Relaxed structures from a DFT study of gaseous Sc(OH)2; name: dihydroxoscandium

They can include metastable forms and fragments. An ion may have rearranged or come apart. Learned potentials proposed many of the starting structures.

The neutral form of Sc(OH)2 (2 H, 2 O and 1 Sc atoms, doublet), relaxed in ωB97X-D3(BJ):
5
pbc="F F F"
Sc 0.135 0.346 -0.775
O 1.694 -0.047 0.165
H 2.307 -0.334 0.836
O -1.663 0.125 -0.339
H -2.474 -0.091 0.114

The cation of Sc(OH)2 (2 H, 2 O and 1 Sc atoms, charge +1, singlet), relaxed in ωB97X-D3(BJ):
5
pbc="F F F"
Sc 0.113 0.386 -0.876
O 1.571 -0.026 0.086
H 2.171 -0.321 0.777
O -1.549 0.103 -0.263
H -2.306 -0.142 0.276

The anion of Sc(OH)2 (2 H, 2 O and 1 Sc atoms, charge -1, singlet), relaxed in ωB97X-D3(BJ):
5
pbc="F F F"
Sc 0.144 0.428 -0.827
O 1.698 -0.11 0.114
H 2.242 -0.488 0.797
O -1.664 0.211 -0.301
H -2.42 -0.041 0.218
